Relaxed structures from a DFT study of an adlayer of acac on Ni/Si-terminated NiSi(111)

They can include metastable forms and reference structures, such as a clean host or a free molecule. Learned potentials proposed many of the starting structures, and made any amorphous part.

A slab (C20H28Ni56O8Si64), relaxed in rev-vdW-DF2 with the first 68 atoms held:
176
Lattice="12.7812 0 0 -2.3901 12.0786 0 0 0 27.5" pbc="T T F"
Si 12.391 1.375 6
Si 5.402 4.395 6
Si 11.195 7.415 6
Si 4.207 10.434 6
Ni 7.761 0.351 6.214
Ni 0.773 3.371 6.214
Ni 6.566 6.391 6.214
Ni -0.422 9.41 6.214
Si 2.795 2.331 6.349
Si 8.588 5.351 6.349
Si 1.6 8.37 6.349
Si 7.393 11.39 6.349
Si 8.068 2.721 6.425
Si 1.08 5.741 6.425
Si 6.873 8.76 6.425
Si -0.115 11.78 6.425
Ni 10.09 1.681 6.56
Ni 3.102 4.701 6.56
Ni 8.895 7.721 6.56
Ni 1.907 10.74 6.56
Si 5.46 0.657 6.774
Si 11.253 3.677 6.774
Si 4.265 6.697 6.774
Si 10.058 9.716 6.774
Ni 4.741 2.824 7.511
Ni 10.534 5.844 7.511
Ni 3.546 8.863 7.511
Ni 9.339 11.883 7.511
Ni 1.213 1.257 7.78
Ni 7.007 4.277 7.78
Ni 0.018 7.296 7.78
Ni 5.811 10.316 7.78
Si 7.483 0.404 8.517
Si 0.494 3.424 8.517
Si 6.288 6.443 8.517
Si -0.701 9.463 8.517
Ni 8.646 2.4 8.731
Ni 1.658 5.42 8.731
Ni 7.451 8.439 8.731
Ni 0.463 11.459 8.731
Si 10.668 1.36 8.866
Si 3.16 1.75 8.942
Si 3.68 4.379 8.866
Si 8.953 4.77 8.942
Si 9.473 7.399 8.866
Si 1.965 7.789 8.942
Si 2.485 10.419 8.866
Si 7.758 10.809 8.942
Ni 5.182 0.71 9.077
Ni 10.975 3.73 9.077
Ni 3.987 6.749 9.077
Ni 9.78 9.769 9.077
Si 6.345 2.706 9.291
Si -0.643 5.725 9.291
Si 5.15 8.745 9.291
Si -1.838 11.765 9.291
Ni -0.167 1.853 10.028
Ni 5.627 4.873 10.028
Ni -1.362 7.892 10.028
Ni 4.432 10.912 10.028
Ni 9.087 0.286 10.296
Ni 2.099 3.305 10.296
Ni 7.892 6.325 10.296
Ni 0.903 9.345 10.296
Si 8.368 2.453 11.033
Si 1.38 5.472 11.033
Si 7.173 8.492 11.033
Si 0.185 11.512 11.033
Ni 3.754 1.45 11.239
Ni 2.554 7.485 11.245
Ni 9.537 4.478 11.27
Ni 8.326 10.507 11.251
Si 5.773 0.387 11.398
Si 11.045 0.77 11.448
Si 11.543 3.384 11.43
Si 4.058 3.794 11.446
Si 4.562 6.404 11.433
Si 9.843 6.825 11.399
Si 10.329 9.433 11.396
Si 2.857 9.832 11.411
Ni -0.917 5.724 11.545
Ni 6.081 2.722 11.558
Ni 4.871 8.752 11.564
Ni -2.099 11.778 11.55
Si 1.473 1.707 11.725
Si 7.249 4.739 11.768
Si 0.272 7.738 11.787
Si 6.042 10.785 11.816
Ni -0.538 9.924 12.575
Ni 7.653 0.923 12.679
Ni 0.653 3.912 12.656
Ni 6.437 6.958 12.687
Ni 9.971 2.33 12.837
Ni 2.962 5.336 12.82
Ni 8.744 8.356 12.815
Ni 1.742 11.382 12.762
Ni 11.664 0.349 13.643
Si 3.436 1.365 13.624
Ni 4.606 3.418 13.645
Si 9.162 4.358 13.646
Ni 10.345 6.395 13.555
Si 2.233 7.396 13.622
Ni 3.333 9.472 13.617
Si 8.051 10.411 13.628
Ni 1.128 1.662 13.879
Ni 6.871 4.7 13.944
Si 3.633 11.784 13.934
Si -0.366 5.459 14.007
Ni -0.069 7.68 13.977
Si 5.454 8.585 14.022
Si 10.669 8.706 13.953
Si -1.393 11.533 13.998
Si 6.673 2.486 14.12
Si 11.882 2.64 14.081
Si 4.837 5.736 14.076
Ni 5.719 10.806 14.051
Si 9.47 0.632 14.209
Si 2.381 3.617 14.215
Si 8.172 6.656 14.25
Si 1.12 9.708 14.198
O -0.425 4.907 15.59
O 5.434 8.016 15.604
C 6.257 0.432 15.731
O 6.757 1.781 15.661
O 0.485 10.247 15.673
C -0.897 10.635 15.715
C 11.999 3.528 15.843
C 4.967 6.666 15.828
C 10.919 9.381 15.789
O 9.329 0.698 15.91
O 2.254 3.981 15.86
O 8.041 7.015 15.911
O -0.279 7.645 16.026
H 9.888 3.988 16.077
C 4.911 11.476 16.102
H 2.927 7.348 16.155
H 4.275 1.027 16.291
H 9.981 9.701 16.262
C 6.277 11.616 16.257
H 4.49 10.554 16.513
C 10.703 3.51 16.64
C 6.008 5.887 16.576
C -1.196 8.304 16.553
H 8.085 10.506 16.551
C 5.084 0.395 16.688
C 0.281 2.889 16.689
C 7.333 6.146 16.71
C 3.698 6.753 16.668
H 1.946 0.355 16.81
C 1.592 3.207 16.773
H 2.297 11.456 16.811
H 10.393 2.482 16.874
H 3.284 5.757 16.869
C -1.072 11.54 16.923
C 7.11 10.65 17.042
H -2.119 11.867 17.009
H 6.613 9.677 17.149
H 5.61 5.108 17.233
H -0.093 2.213 17.462
H 9.167 5.372 17.52
H 3.41 2.404 17.609
H 10.857 4.065 17.58
H 3.934 7.256 17.622
H 5.392 0.792 17.671
C 8.141 5.586 17.838
C 2.458 2.844 17.939
H -0.774 11.021 17.851
H 10.107 7.83 18.002
C 11.193 8.013 17.967
H 7.304 11.083 18.039
H 7.684 4.673 18.242
H -1.041 7.142 18.346
H 2.708 3.762 18.498
H 1.949 2.154 18.624
H -1.391 8.891 18.603
H 8.195 6.328 18.654

A slab (C20H28Ni56O8Si64), relaxed in rev-vdW-DF2 with the first 68 atoms held:
176
Lattice="12.7812 0 0 -2.3901 12.0786 0 0 0 27.5" pbc="T T F"
Si 12.391 1.375 6
Si 5.402 4.395 6
Si 11.195 7.415 6
Si 4.207 10.434 6
Ni 7.761 0.351 6.214
Ni 0.773 3.371 6.214
Ni 6.566 6.391 6.214
Ni -0.422 9.41 6.214
Si 2.795 2.331 6.349
Si 8.588 5.351 6.349
Si 1.6 8.37 6.349
Si 7.393 11.39 6.349
Si 8.068 2.721 6.425
Si 1.08 5.741 6.425
Si 6.873 8.76 6.425
Si -0.115 11.78 6.425
Ni 10.09 1.681 6.56
Ni 3.102 4.701 6.56
Ni 8.895 7.721 6.56
Ni 1.907 10.74 6.56
Si 5.46 0.657 6.774
Si 11.253 3.677 6.774
Si 4.265 6.697 6.774
Si 10.058 9.716 6.774
Ni 4.741 2.824 7.511
Ni 10.534 5.844 7.511
Ni 3.546 8.863 7.511
Ni 9.339 11.883 7.511
Ni 1.213 1.257 7.78
Ni 7.007 4.277 7.78
Ni 0.018 7.296 7.78
Ni 5.811 10.316 7.78
Si 7.483 0.404 8.517
Si 0.494 3.424 8.517
Si 6.288 6.443 8.517
Si -0.701 9.463 8.517
Ni 8.646 2.4 8.731
Ni 1.658 5.42 8.731
Ni 7.451 8.439 8.731
Ni 0.463 11.459 8.731
Si 10.668 1.36 8.866
Si 3.16 1.75 8.942
Si 3.68 4.379 8.866
Si 8.953 4.77 8.942
Si 9.473 7.399 8.866
Si 1.965 7.789 8.942
Si 2.485 10.419 8.866
Si 7.758 10.809 8.942
Ni 5.182 0.71 9.077
Ni 10.975 3.73 9.077
Ni 3.987 6.749 9.077
Ni 9.78 9.769 9.077
Si 6.345 2.706 9.291
Si -0.643 5.725 9.291
Si 5.15 8.745 9.291
Si -1.838 11.765 9.291
Ni -0.167 1.853 10.028
Ni 5.627 4.873 10.028
Ni -1.362 7.892 10.028
Ni 4.432 10.912 10.028
Ni 9.087 0.286 10.296
Ni 2.099 3.305 10.296
Ni 7.892 6.325 10.296
Ni 0.903 9.345 10.296
Si 8.368 2.453 11.033
Si 1.38 5.472 11.033
Si 7.173 8.492 11.033
Si 0.185 11.512 11.033
Ni 3.74 1.452 11.258
Ni 9.533 4.471 11.258
Ni 2.545 7.491 11.258
Ni 8.338 10.51 11.258
Si 5.759 0.381 11.399
Si 11.046 0.773 11.412
Si 11.553 3.401 11.399
Si 4.058 3.793 11.412
Si 4.564 6.42 11.399
Si 9.85 6.812 11.412
Si 10.357 9.44 11.399
Si 2.863 9.832 11.412
Ni 6.08 2.712 11.546
Ni -0.908 5.732 11.546
Ni 4.885 8.751 11.546
Ni -2.103 11.771 11.546
Si 1.455 1.715 11.81
Si 7.248 4.735 11.81
Si 0.26 7.754 11.81
Si 6.053 10.774 11.81
Ni 7.663 0.908 12.651
Ni 0.676 3.927 12.65
Ni 6.469 6.947 12.65
Ni -0.52 9.967 12.651
Ni 9.94 2.318 12.794
Ni 2.951 5.337 12.794
Ni 8.744 8.356 12.796
Ni 1.757 11.377 12.795
Ni 11.618 0.378 13.589
Si 3.43 1.349 13.643
Ni 4.63 3.398 13.588
Si 9.222 4.368 13.642
Ni 10.423 6.416 13.588
Si 2.234 7.388 13.642
Ni 3.435 9.436 13.589
Si 8.028 10.409 13.643
Si 11.848 2.709 13.922
Si 4.859 5.729 13.921
Si 10.653 8.747 13.921
Si 3.665 11.767 13.923
Ni 1.127 1.714 14.045
Ni 6.918 4.733 14.045
Ni -0.069 7.754 14.045
Ni 5.726 10.774 14.045
Si 6.726 2.508 14.053
Si -0.26 5.529 14.051
Si 5.534 8.549 14.052
Si -1.457 11.567 14.054
Si 9.44 0.62 14.201
Si 2.452 3.638 14.202
Si 8.245 6.656 14.204
Si 1.257 9.678 14.203
O 6.788 1.817 15.599
O -0.194 4.838 15.597
O 5.599 7.857 15.597
O -1.395 10.874 15.6
C 6.298 0.464 15.684
C -0.69 3.487 15.683
C 5.1 6.508 15.682
C 10.894 9.523 15.683
O 9.357 0.806 15.919
O 2.37 3.82 15.92
O 8.162 6.832 15.923
O 1.173 9.858 15.921
C 0.377 2.501 16.141
C 6.164 5.518 16.138
C -0.819 8.537 16.139
C 4.978 11.56 16.142
H 4.311 1.042 16.212
H 10.11 4.08 16.21
H 3.12 7.105 16.208
H 8.908 10.102 16.21
C 1.677 2.806 16.489
C 7.466 5.817 16.487
C 0.481 8.843 16.488
C 6.278 11.869 16.489
C 5.132 0.455 16.647
C 10.926 3.485 16.646
H 5.745 4.644 16.648
C 3.933 6.507 16.643
H -1.234 7.662 16.65
C 9.728 9.514 16.646
H -0.039 1.627 16.653
H 4.565 10.685 16.654
H 10.546 2.473 16.832
H 3.55 5.495 16.827
H 9.355 8.499 16.832
H 2.371 11.519 16.836
H 5.437 0.924 17.6
H 2.163 1.038 17.616
C 2.361 2.12 17.631
H 3.439 2.302 17.614
H 11.233 3.95 17.599
H 7.96 4.038 17.593
C 8.145 5.123 17.627
H 9.222 5.316 17.624
H 4.241 6.968 17.598
H 0.973 7.073 17.609
C 1.162 8.157 17.632
H 2.239 8.347 17.624
H 10.032 9.98 17.599
H 6.761 10.107 17.626
C 6.963 11.189 17.633
H 8.042 11.367 17.611
H 1.957 2.52 18.577
H 7.726 5.503 18.574
H 0.748 8.548 18.577
H 6.565 11.597 18.578

A slab (C20H28Ni56O8Si64), relaxed in rev-vdW-DF2 with the first 68 atoms held:
176
Lattice="12.7812 0 0 -2.3901 12.0786 0 0 0 27.5" pbc="T T F"
Si 12.391 1.375 6
Si 5.402 4.395 6
Si 11.195 7.415 6
Si 4.207 10.434 6
Ni 7.761 0.351 6.214
Ni 0.773 3.371 6.214
Ni 6.566 6.391 6.214
Ni -0.422 9.41 6.214
Si 2.795 2.331 6.349
Si 8.588 5.351 6.349
Si 1.6 8.37 6.349
Si 7.393 11.39 6.349
Si 8.068 2.721 6.425
Si 1.08 5.741 6.425
Si 6.873 8.76 6.425
Si -0.115 11.78 6.425
Ni 10.09 1.681 6.56
Ni 3.102 4.701 6.56
Ni 8.895 7.721 6.56
Ni 1.907 10.74 6.56
Si 5.46 0.657 6.774
Si 11.253 3.677 6.774
Si 4.265 6.697 6.774
Si 10.058 9.716 6.774
Ni 4.741 2.824 7.511
Ni 10.534 5.844 7.511
Ni 3.546 8.863 7.511
Ni 9.339 11.883 7.511
Ni 1.213 1.257 7.78
Ni 7.007 4.277 7.78
Ni 0.018 7.296 7.78
Ni 5.811 10.316 7.78
Si 7.483 0.404 8.517
Si 0.494 3.424 8.517
Si 6.288 6.443 8.517
Si -0.701 9.463 8.517
Ni 8.646 2.4 8.731
Ni 1.658 5.42 8.731
Ni 7.451 8.439 8.731
Ni 0.463 11.459 8.731
Si 10.668 1.36 8.866
Si 3.16 1.75 8.942
Si 3.68 4.379 8.866
Si 8.953 4.77 8.942
Si 9.473 7.399 8.866
Si 1.965 7.789 8.942
Si 2.485 10.419 8.866
Si 7.758 10.809 8.942
Ni 5.182 0.71 9.077
Ni 10.975 3.73 9.077
Ni 3.987 6.749 9.077
Ni 9.78 9.769 9.077
Si 6.345 2.706 9.291
Si -0.643 5.725 9.291
Si 5.15 8.745 9.291
Si -1.838 11.765 9.291
Ni -0.167 1.853 10.028
Ni 5.627 4.873 10.028
Ni -1.362 7.892 10.028
Ni 4.432 10.912 10.028
Ni 9.087 0.286 10.296
Ni 2.099 3.305 10.296
Ni 7.892 6.325 10.296
Ni 0.903 9.345 10.296
Si 8.368 2.453 11.033
Si 1.38 5.472 11.033
Si 7.173 8.492 11.033
Si 0.185 11.512 11.033
Ni 3.74 1.452 11.258
Ni 9.533 4.471 11.258
Ni 2.545 7.491 11.258
Ni 8.338 10.511 11.258
Si 5.759 0.381 11.399
Si 11.046 0.773 11.412
Si 11.553 3.401 11.399
Si 4.058 3.793 11.412
Si 4.564 6.42 11.399
Si 9.851 6.812 11.412
Si 10.357 9.44 11.399
Si 2.863 9.832 11.412
Ni 6.08 2.712 11.546
Ni -0.908 5.732 11.546
Ni 4.885 8.751 11.546
Ni -2.103 11.771 11.546
Si 1.455 1.715 11.81
Si 7.248 4.735 11.81
Si 0.26 7.754 11.81
Si 6.053 10.774 11.81
Ni 7.664 0.908 12.651
Ni 0.676 3.927 12.651
Ni 6.469 6.947 12.651
Ni -0.52 9.967 12.651
Ni 9.94 2.318 12.794
Ni 2.952 5.338 12.794
Ni 8.745 8.357 12.794
Ni 1.757 11.377 12.794
Ni 11.618 0.378 13.588
Si 3.43 1.349 13.643
Ni 4.63 3.397 13.588
Si 9.223 4.369 13.643
Ni 10.423 6.417 13.588
Si 2.235 7.389 13.642
Ni 3.435 9.437 13.588
Si 8.028 10.408 13.643
Si 11.848 2.708 13.922
Si 4.86 5.728 13.922
Si 10.653 8.747 13.922
Si 3.665 11.767 13.922
Ni 1.127 1.714 14.045
Ni 6.92 4.734 14.045
Ni -0.068 7.754 14.045
Ni 5.725 10.773 14.045
Si 6.727 2.508 14.053
Si -0.261 5.528 14.053
Si 5.532 8.547 14.053
Si -1.457 11.567 14.054
Si 9.44 0.62 14.201
Si 2.452 3.639 14.201
Si 8.245 6.659 14.201
Si 1.257 9.678 14.201
O 6.789 1.817 15.599
O -0.198 4.837 15.599
O 5.594 7.856 15.599
O -1.394 10.875 15.599
C 6.298 0.465 15.684
C 12.09 3.485 15.684
C 5.102 6.504 15.683
C 10.895 9.523 15.684
O 9.357 0.804 15.919
O 2.369 3.822 15.919
O 8.162 6.841 15.919
O 1.173 9.862 15.919
C 0.378 2.5 16.14
C 6.171 5.519 16.14
C -0.816 8.539 16.14
C 4.977 11.559 16.141
H 4.312 1.044 16.211
H 10.106 4.068 16.211
H 3.116 7.084 16.21
H 8.909 10.1 16.211
C 1.678 2.806 16.488
C 7.471 5.826 16.488
C 0.483 8.846 16.488
C 6.277 11.868 16.489
C 5.133 0.457 16.647
C 10.925 3.479 16.647
C 3.936 6.496 16.646
C 9.73 9.514 16.647
H -0.037 1.625 16.652
H 5.757 4.644 16.652
H -1.23 7.663 16.652
H 4.564 10.685 16.654
H 10.551 2.465 16.835
H 3.564 5.482 16.835
H 9.359 8.5 16.836
H 2.37 11.521 16.836
H 5.438 0.926 17.6
H 2.164 1.04 17.617
C 2.362 2.122 17.631
H 3.441 2.304 17.613
H 11.231 3.947 17.6
H 7.957 4.06 17.617
C 8.154 5.142 17.631
H 9.233 5.325 17.614
H 4.241 6.964 17.599
H 0.966 7.082 17.622
C 1.168 8.164 17.632
H 2.247 8.342 17.611
H 10.035 9.983 17.6
H 6.759 10.106 17.626
C 6.962 11.187 17.633
H 8.042 11.364 17.61
H 1.959 2.524 18.576
H 7.75 5.543 18.576
H 0.768 8.571 18.576
H 6.565 11.597 18.577

A slab (C20H28Ni56O8Si64), relaxed in rev-vdW-DF2 with the first 68 atoms held:
176
Lattice="12.7812 0 0 -2.3901 12.0786 0 0 0 27.5" pbc="T T F"
Si 12.391 1.375 6
Si 5.402 4.395 6
Si 11.195 7.415 6
Si 4.207 10.434 6
Ni 7.761 0.351 6.214
Ni 0.773 3.371 6.214
Ni 6.566 6.391 6.214
Ni -0.422 9.41 6.214
Si 2.795 2.331 6.349
Si 8.588 5.351 6.349
Si 1.6 8.37 6.349
Si 7.393 11.39 6.349
Si 8.068 2.721 6.425
Si 1.08 5.741 6.425
Si 6.873 8.76 6.425
Si -0.115 11.78 6.425
Ni 10.09 1.681 6.56
Ni 3.102 4.701 6.56
Ni 8.895 7.721 6.56
Ni 1.907 10.74 6.56
Si 5.46 0.657 6.774
Si 11.253 3.677 6.774
Si 4.265 6.697 6.774
Si 10.058 9.716 6.774
Ni 4.741 2.824 7.511
Ni 10.534 5.844 7.511
Ni 3.546 8.863 7.511
Ni 9.339 11.883 7.511
Ni 1.213 1.257 7.78
Ni 7.007 4.277 7.78
Ni 0.018 7.296 7.78
Ni 5.811 10.316 7.78
Si 7.483 0.404 8.517
Si 0.494 3.424 8.517
Si 6.288 6.443 8.517
Si -0.701 9.463 8.517
Ni 8.646 2.4 8.731
Ni 1.658 5.42 8.731
Ni 7.451 8.439 8.731
Ni 0.463 11.459 8.731
Si 10.668 1.36 8.866
Si 3.16 1.75 8.942
Si 3.68 4.379 8.866
Si 8.953 4.77 8.942
Si 9.473 7.399 8.866
Si 1.965 7.789 8.942
Si 2.485 10.419 8.866
Si 7.758 10.809 8.942
Ni 5.182 0.71 9.077
Ni 10.975 3.73 9.077
Ni 3.987 6.749 9.077
Ni 9.78 9.769 9.077
Si 6.345 2.706 9.291
Si -0.643 5.725 9.291
Si 5.15 8.745 9.291
Si -1.838 11.765 9.291
Ni -0.167 1.853 10.028
Ni 5.627 4.873 10.028
Ni -1.362 7.892 10.028
Ni 4.432 10.912 10.028
Ni 9.087 0.286 10.296
Ni 2.099 3.305 10.296
Ni 7.892 6.325 10.296
Ni 0.903 9.345 10.296
Si 8.368 2.453 11.033
Si 1.38 5.472 11.033
Si 7.173 8.492 11.033
Si 0.185 11.512 11.033
Ni 2.562 7.488 11.233
Ni 3.735 1.447 11.257
Ni 9.536 4.481 11.255
Ni 8.34 10.503 11.252
Si 5.755 0.384 11.405
Si 11.043 0.774 11.403
Si 11.553 3.418 11.393
Si 4.058 3.795 11.44
Si 4.574 6.41 11.423
Si 9.845 6.829 11.424
Si 10.358 9.434 11.409
Si 2.856 9.838 11.412
Ni -2.114 11.768 11.518
Ni 6.079 2.719 11.555
Ni -0.905 5.755 11.565
Ni 4.877 8.749 11.55
Si 1.45 1.712 11.8
Si 7.254 4.731 11.765
Si 0.274 7.755 11.762
Si 6.049 10.777 11.804
Ni 7.64 0.921 12.683
Ni 0.664 3.935 12.655
Ni 6.455 6.948 12.678
Ni -0.551 9.987 12.698
Ni 9.944 2.326 12.783
Ni 2.985 5.365 12.809
Ni 8.766 8.364 12.83
Ni 1.736 11.364 12.809
Ni 11.622 0.394 13.581
Si 3.447 1.373 13.643
Ni 4.628 3.423 13.638
Si 9.194 4.367 13.646
Ni 10.374 6.413 13.593
Si 2.211 7.381 13.604
Ni 3.371 9.444 13.591
Si 8.056 10.421 13.622
Si 11.842 2.703 13.93
Ni 6.897 4.669 13.942
Si 3.648 11.751 13.918
Ni 1.137 1.741 14.019
Ni -0.098 7.694 13.96
Si 5.484 8.566 14.015
Si 10.676 8.756 14.02
Ni 5.733 10.788 14.034
Si -1.496 11.591 14.028
Si -0.323 5.502 14.065
Si 4.876 5.733 14.076
Si 9.442 0.642 14.182
Si 6.651 2.45 14.161
Si 2.435 3.684 14.195
Si 8.186 6.642 14.236
Si 1.173 9.613 14.226
O -0.31 4.828 15.614
O 5.48 8.009 15.603
C 6.252 0.346 15.728
O 6.686 1.72 15.697
C 12.049 3.455 15.706
C 5.022 6.656 15.836
C -0.271 8.532 15.842
O 0.659 9.645 15.843
O 9.317 0.71 15.884
O 2.305 3.949 15.886
O 8.074 7.013 15.893
C 10.974 9.042 15.913
O -1.502 11.389 15.885
H 3.003 7.362 16.122
C 4.942 11.427 16.095
H 4.198 0.738 16.224
C 0.38 2.55 16.203
H 10.007 3.909 16.217
C 6.304 11.605 16.23
C 1.677 2.905 16.488
H 10.408 8.288 16.481
C -1.849 10.341 16.534
H 4.557 10.488 16.503
H 8.137 10.514 16.453
C 5.057 0.198 16.646
C 6.061 5.897 16.609
H 0.02 1.657 16.72
C 10.867 3.379 16.654
C 7.386 6.16 16.722
C 3.745 6.753 16.659
H 10.558 2.342 16.837
H 2.372 11.222 16.756
H 3.314 5.763 16.857
H 1.033 7.209 16.939
C 0.032 7.649 17.033
C 7.18 10.652 16.984
H -0.688 6.823 17.104
H 6.7 9.673 17.113
H 5.664 5.136 17.288
H 3.544 2.331 17.374
H 9.209 5.298 17.464
H 5.288 0.613 17.642
C 2.47 2.267 17.582
H 11.133 3.86 17.612
H 3.967 7.258 17.616
H 2.175 1.221 17.737
C 8.232 5.629 17.835
H 0.008 8.244 17.968
C 10.666 10.519 17.989
H 7.409 11.092 17.971
H 10.308 11.533 18.21
H 7.737 4.801 18.359
H 9.96 9.766 18.363
H 2.279 2.821 18.518
H -1.157 10.368 18.524
H 8.42 6.437 18.564

A slab (C25H35Ni56O10Si64), relaxed in rev-vdW-DF2 with the first 68 atoms held:
190
Lattice="12.7812 0 0 -2.3901 12.0786 0 0 0 27.5" pbc="T T F"
Si 12.391 1.375 6
Si 5.402 4.395 6
Si 11.195 7.415 6
Si 4.207 10.434 6
Ni 7.761 0.351 6.214
Ni 0.773 3.371 6.214
Ni 6.566 6.391 6.214
Ni -0.422 9.41 6.214
Si 2.795 2.331 6.349
Si 8.588 5.351 6.349
Si 1.6 8.37 6.349
Si 7.393 11.39 6.349
Si 8.068 2.721 6.425
Si 1.08 5.741 6.425
Si 6.873 8.76 6.425
Si -0.115 11.78 6.425
Ni 10.09 1.681 6.56
Ni 3.102 4.701 6.56
Ni 8.895 7.721 6.56
Ni 1.907 10.74 6.56
Si 5.46 0.657 6.774
Si 11.253 3.677 6.774
Si 4.265 6.697 6.774
Si 10.058 9.716 6.774
Ni 4.741 2.824 7.511
Ni 10.534 5.844 7.511
Ni 3.546 8.863 7.511
Ni 9.339 11.883 7.511
Ni 1.213 1.257 7.78
Ni 7.007 4.277 7.78
Ni 0.018 7.296 7.78
Ni 5.811 10.316 7.78
Si 7.483 0.404 8.517
Si 0.494 3.424 8.517
Si 6.288 6.443 8.517
Si -0.701 9.463 8.517
Ni 8.646 2.4 8.731
Ni 1.658 5.42 8.731
Ni 7.451 8.439 8.731
Ni 0.463 11.459 8.731
Si 10.668 1.36 8.866
Si 3.16 1.75 8.942
Si 3.68 4.379 8.866
Si 8.953 4.77 8.942
Si 9.473 7.399 8.866
Si 1.965 7.789 8.942
Si 2.485 10.419 8.866
Si 7.758 10.809 8.942
Ni 5.182 0.71 9.077
Ni 10.975 3.73 9.077
Ni 3.987 6.749 9.077
Ni 9.78 9.769 9.077
Si 6.345 2.706 9.291
Si -0.643 5.725 9.291
Si 5.15 8.745 9.291
Si -1.838 11.765 9.291
Ni -0.167 1.853 10.028
Ni 5.627 4.873 10.028
Ni -1.362 7.892 10.028
Ni 4.432 10.912 10.028
Ni 9.087 0.286 10.296
Ni 2.099 3.305 10.296
Ni 7.892 6.325 10.296
Ni 0.903 9.345 10.296
Si 8.368 2.453 11.033
Si 1.38 5.472 11.033
Si 7.173 8.492 11.033
Si 0.185 11.512 11.033
Ni 3.75 1.431 11.18
Ni 8.332 10.505 11.241
Ni 9.524 4.483 11.267
Ni 2.555 7.467 11.257
Si 5.775 0.395 11.38
Si 11.043 0.78 11.423
Si 11.543 3.405 11.411
Si 9.848 6.811 11.405
Si 10.326 9.425 11.391
Si 2.865 9.82 11.381
Ni -0.915 5.735 11.547
Si 4.529 6.346 11.5
Ni -2.098 11.777 11.535
Ni 6.068 2.728 11.592
Si 4.026 3.767 11.575
Ni 4.864 8.717 11.555
Si 1.478 1.723 11.73
Si 7.244 4.735 11.746
Si 0.271 7.734 11.794
Si 6.043 10.768 11.789
Ni -0.539 9.925 12.546
Ni 0.642 3.918 12.646
Ni 7.653 0.918 12.654
Ni 6.444 6.939 12.687
Ni 1.744 11.381 12.715
Ni 9.954 2.371 12.803
Ni 8.751 8.334 12.807
Ni 2.958 5.268 13.026
Si 3.437 1.384 13.532
Ni 11.669 0.331 13.584
Ni 10.354 6.416 13.584
Si 2.203 7.377 13.616
Ni 3.322 9.456 13.569
Si 8.057 10.401 13.608
Ni 4.621 3.422 13.788
Ni 1.153 1.722 13.89
Si 9.26 4.324 13.944
Ni 6.909 4.675 13.921
Si 5.488 8.612 13.942
Si -1.364 11.588 13.903
Si 3.639 11.75 13.893
Si 11.869 2.61 13.991
Si -0.402 5.495 14.013
Ni -0.085 7.731 13.982
Si 10.655 8.745 13.969
Ni 5.748 10.822 14.01
Si 9.481 0.647 14.149
Si 6.71 2.462 14.124
Si 4.91 5.753 14.196
Si 8.167 6.615 14.249
Si 1.126 9.737 14.165
Si 2.236 3.644 14.675
O 6.752 1.699 15.642
O 5.318 8.181 15.551
O 0.506 10.377 15.605
C -0.87 10.771 15.636
C 6.288 0.338 15.698
C 11.761 3.294 15.804
O 9.446 3.965 15.754
C -0.131 4.634 15.791
C -1.85 9.515 15.765
O 9.357 0.735 15.852
O 1.221 4.269 15.882
C 4.974 6.827 15.93
O 8.061 7.124 15.861
O 3.348 3.085 15.988
H 2.841 7.309 16.027
O -0.197 7.875 16.022
C 4.991 11.425 16.044
C 6.346 11.635 16.215
H 10.013 9.855 16.262
H 4.294 0.822 16.395
H -0.433 2.618 16.444
C 10.425 3.409 16.365
H 4.62 10.482 16.457
H 8.194 10.598 16.504
H 1.915 0.595 16.573
C -1.089 8.553 16.571
C 5.142 0.187 16.684
H 5.613 4.055 16.657
C 3.63 6.872 16.656
H 2.398 11.227 16.704
C -1.043 11.755 16.774
C 6.02 6.381 16.905
C 7.352 6.578 16.894
H -2.097 12.048 16.883
H 11.343 5.838 17.045
H 3.302 5.868 16.966
C 7.216 10.704 16.999
C -0.441 5.375 17.085
H 6.753 9.715 17.113
C 3.674 3.332 17.264
H 0.313 6.145 17.263
H 5.622 2.494 17.43
C 5.148 3.481 17.468
H 3.727 7.504 17.556
H 5.472 0.458 17.702
C 10.114 2.874 17.725
H -0.681 11.346 17.732
H 9.048 2.627 17.8
H 9.094 5.7 17.782
H 5.631 5.963 17.832
H -0.414 4.653 17.915
H 10.746 2.006 17.954
O 0.795 2.269 17.963
H 7.401 11.148 17.994
C 8.212 6.283 18.085
C -1.281 8.482 18.056
H 10.484 8.115 18.268
C 2.872 3.382 18.381
H 5.378 3.936 18.439
H 10.357 3.653 18.471
H 8.571 7.224 18.536
H -0.542 7.825 18.527
H -1.216 9.492 18.488
C 1.516 2.972 18.679
H 7.658 5.728 18.853
H 3.418 3.71 19.27
C 1.013 3.4 20.054
H -0.03 3.087 20.181
H 1.097 4.491 20.18
H 1.624 2.936 20.844
